Relaxed surfaces of ZnAl2Te4 (I-4)

Miller indices refer to the conventional cell with roughly a = 6.0 Å, c = 11.9 Å. A slab's termination, or an adsorbate's site, needn't be the most stable one. Unless it was free, the lattice is the bulk crystal's, which may come from another functional.

A (101) slab (6 Al, 12 Te and 3 Zn atoms), relaxed in r2SCAN+rVV10 with the first 7 atoms held:
21
Lattice="5.9987 0 0 -2.9993 6.6331 0 0 0 29.0344" pbc="T T F"
Te 1.57 6.041 12.48
Zn 2.999 3.921 13.189
Te 1.409 1.873 13.753
Al 0 6.559 14.526
Te -1.57 4.603 15.317
Al 0 2.564 15.864
Te 4.59 0.453 16.554
Te 4.461 2.095 7.013
Zn 5.603 0.304 8.365
Te 1.407 4.611 8.372
Al 3.085 2.669 9.057
Te 1.525 0.743 10.058
Al -0.012 5.249 10.479
Te -1.435 3.183 11.22
Te 1.545 3.317 17.882
Zn 3.036 1.261 18.507
Te -1.468 5.743 19.066
Al 0.047 3.747 19.981
Al 2.626 6.211 20.687
Te 4.387 1.84 20.782
Te 1.49 4.405 22.038

A (100) slab (8 Al, 16 Te and 4 Zn atoms), relaxed in r2SCAN+rVV10:
28
Lattice="5.9987 0 0 0 11.8325 0 0 0 26.4388" pbc="T T F"
Te 4.427 1.378 6.966
Te 1.559 4.511 7.062
Al 3.041 2.887 8.456
Zn 5.618 0.505 8.987
Al 0.403 5.433 9.076
Te 1.562 7.524 10.092
Te 4.423 10.253 10.113
Te 1.527 1.64 10.302
Te 4.47 4.299 10.286
Zn 3.016 5.968 11.732
Al 5.983 8.882 11.738
Al 2.979 11.803 11.691
Te 4.561 1.56 13.104
Te 1.417 4.36 13.141
Te 4.438 7.477 13.335
Te 1.583 10.277 13.298
Zn 5.982 0.052 14.707
Al 3.015 2.966 14.701
Al 0.02 5.886 14.748
Te 1.472 7.556 16.137
Te 4.529 10.216 16.153
Te 1.437 1.608 16.347
Te 4.575 4.336 16.326
Al 2.596 11.349 17.362
Zn 3.381 6.421 17.452
Al 5.957 8.804 17.982
Te 1.44 10.427 19.377
Te 4.571 7.294 19.473

A (101) slab (6 Al, 12 Te and 3 Zn atoms), relaxed in r2SCAN+rVV10 with the first 9 atoms held:
21
Lattice="5.9987 0 0 -2.9993 6.6331 0 0 0 29.747" pbc="T T F"
Zn 2.999 3.921 11.916
Te 1.409 1.873 12.48
Al 0 6.559 13.254
Te -1.57 4.603 14.045
Al 0 2.564 14.591
Te 4.59 0.453 15.282
Te 1.57 3.328 16.558
Zn 2.999 1.208 17.267
Te -1.59 5.794 17.831
Te 1.454 4.655 7.172
Te 1.381 0.586 8.384
Al 2.579 2.792 8.444
Al -0.023 5.347 9.175
Te -1.372 3.17 9.993
Te 1.558 6.035 11.231
Al -0.009 3.806 18.558
Te 4.389 1.889 19.429
Al -2.952 6.536 19.957
Te 1.62 4.347 20.618
Zn -0.085 5.969 21.413
Te 1.032 0.607 22.252

A (110) slab (8 Al, 16 Te and 4 Zn atoms), relaxed in r2SCAN+rVV10 with the first 14 atoms held:
28
Lattice="7.2797 0 0 -2.3366 6.8945 0 0 0 29.2343" pbc="T T F"
Te 3.682 2.439 11.372
Al -1.168 3.447 11.386
Te -0.993 6.072 11.4
Te 2.439 6.098 13.393
Al 0 0 13.507
Zn 2.472 3.447 13.507
Te -0.049 2.627 13.621
Al 3.64 0 15.628
Te 3.815 2.625 15.642
Te -1.126 5.886 15.613
Te -0.033 2.651 17.634
Zn 0 0 17.748
Al 2.472 3.447 17.748
Te 2.422 6.075 17.863
Te -1.193 5.907 7
Te 3.716 2.641 7.098
Al 3.204 0.228 7.702
Zn 0.073 0.003 9.127
Te -0.034 2.662 9.159
Al 2.481 3.445 9.206
Te 2.505 6.064 9.43
Al -1.181 3.488 19.844
Te 3.681 2.425 19.885
Te -0.958 6.12 19.93
Al 6.801 0.152 21.447
Zn 2.251 3.83 21.485
Te -0.089 2.671 22.128
Te 2.559 6.018 22.703

A (102) slab (10 Al, 20 Te and 5 Zn atoms), relaxed in r2SCAN+rVV10 with the first 7 atoms held:
35
Lattice="5.9987 0 0 0 16.8507 0 0 0 22.9287" pbc="T T F"
Te 4.408 6.188 11.342
Te 4.59 14.513 11.442
Al 0 4.096 11.457
Zn 0 8.309 11.457
Te 4.57 10.544 11.459
Al 0 16.734 11.457
Te 4.428 1.99 11.586
Te 4.781 6.272 6.52
Te 4.286 2.09 7.011
Te 4.399 10.416 7.147
Te 4.357 14.711 7.051
Al 5.536 4.109 7.716
Al 5.695 8.252 7.75
Zn 5.599 12.695 7.841
Al 3.061 14.737 9.241
Te 1.358 16.741 9.197
Zn 3.049 1.94 9.275
Te 1.542 4.246 9.344
Te 1.678 8.148 9.374
Al 2.957 10.451 9.383
Te 1.486 12.574 9.582
Te 1.5 12.478 13.389
Te 1.627 0.054 13.548
Te 1.582 3.957 13.534
Zn 2.977 14.651 13.516
Al 3.022 10.263 13.609
Al 3.031 6.195 13.655
Te 1.36 8.265 13.74
Al 5.58 12.457 15.055
Al 5.684 0.001 15.237
Zn 5.554 4.058 15.205
Te 4.322 6.176 15.825
Te 4.444 10.351 15.785
Te 4.41 14.64 15.831
Te 4.712 1.928 16.413
